Relaxed point defects in Ni7PdSi8 (P-1)

Each is one defect in a periodic cell, named by the atoms that it adds and removes. Nearby atoms may have rearranged, and its site needn't be the most stable one. Unless it was free, the lattice is the bulk crystal's, which may come from another functional.

One interstitial Co atom (CoNi28Pd4Si32), relaxed in r2SCAN with the lattice free:
65
Lattice="-4.1614 3.8687 6.7671 8.3458 -7.7231 -0.0191 2.8758 11.5017 6.7714" pbc="T T T"
Ni 5.514 -5.036 0.905
Si 4.4 -2.804 0.871
Ni 1.345 -1.139 0.944
Si 0.297 0.969 0.921
Ni 1.003 2.606 2.542
Si 7.121 -4.31 2.598
Ni 5.129 -1.219 2.618
Si 2.913 -0.38 2.591
Ni 6.739 -2.655 4.104
Si 0.774 4.21 4.087
Ni 5.499 -5.025 4.188
Si 4.499 -2.89 4.209
Ni 1.356 -1.155 4.226
Ni 9.069 -1.152 4.185
Si 4.821 0.44 4.218
Ni 2.612 1.242 4.249
Si 3.869 4.797 4.209
Si 8.051 1.028 4.265
Si 0.346 1.056 4.275
Ni 4.888 2.686 4.267
Pd 5.179 -1.2 5.942
Si 2.805 -0.401 5.887
Ni -1.266 1.201 5.919
Ni 6.415 1.228 5.92
Ni 0.995 2.647 5.934
Ni 8.655 2.646 5.936
Si 3.286 2.876 5.916
Si -1.513 3.419 5.946
Ni -0.001 4.936 5.944
Si 2.157 7.255 5.928
Si 7.511 -0.808 5.963
Si 6.435 3.493 5.951
Ni 2.359 4.987 5.958
Pd 4.543 6.472 5.958
Ni 4.905 2.705 7.647
Si 8.383 4.196 7.636
Pd 1.967 8.941 7.64
Si 4.963 0.433 7.693
Pd 2.602 1.231 7.656
Si 3.859 4.802 7.707
Ni 6.158 5.03 7.663
Co 0.703 6.567 7.703
Si 4.305 8.093 7.718
Si -0.381 8.717 7.668
Si 0.773 4.262 7.832
Ni -1.608 5.075 7.768
Si 6.445 3.481 9.34
Ni 4.511 6.469 9.344
Si -0.875 6.713 9.321
Si 6.762 6.657 9.305
Ni -1.894 8.922 9.347
Si 3.269 2.913 9.376
Ni 2.275 5.036 9.39
Si 2.267 7.277 9.362
Ni 5.757 8.836 9.379
Ni 0.314 10.356 9.359
Si 2.594 10.585 9.414
Ni 1.578 12.676 9.354
Ni 6.151 5.064 11.039
Si 4.198 8.06 11.019
Ni 1.993 8.894 11
Si 0.004 11.957 10.982
Si 6.811 6.726 12.669
Ni 5.764 8.822 12.7
Si 2.736 10.508 12.719
